Relaxed crystal structures

LaTiO3 (Pm-3m), relaxed in r2SCAN:
{"group": "Pm-3m", "cell": {"a": 3.933}, "sites": [["La", "1a", 0, 0, 0], ["Ti", "1b", 0.5, 0.5, 0.5], ["O", "3c", 0, 0.5, 0.5]]}

BaBiO3 (Pm-3m), relaxed in r2SCAN:
{"group": "Pm-3m", "cell": {"a": 4.369}, "sites": [["Ba", "1a", 0, 0, 0], ["Bi", "1b", 0.5, 0.5, 0.5], ["O", "3c", 0, 0.5, 0.5]]}

BaMoO3 (Pm-3m), relaxed in PBEsol:
{"group": "Pm-3m", "cell": {"a": 4.01}, "sites": [["Ba", "1a", 0, 0, 0], ["Mo", "1b", 0.5, 0.5, 0.5], ["O", "3c", 0, 0.5, 0.5]]}

BaTaO3 (Pm-3m), relaxed in r2SCAN:
{"group": "Pm-3m", "cell": {"a": 4.092}, "sites": [["Ba", "1a", 0, 0, 0], ["Ta", "1b", 0.5, 0.5, 0.5], ["O", "3c", 0, 0.5, 0.5]]}

AcTiO3 (Pm-3m), relaxed in r2SCAN:
{"group": "Pm-3m", "cell": {"a": 3.996}, "sites": [["Ac", "1a", 0, 0, 0], ["Ti", "1b", 0.5, 0.5, 0.5], ["O", "3c", 0, 0.5, 0.5]]}
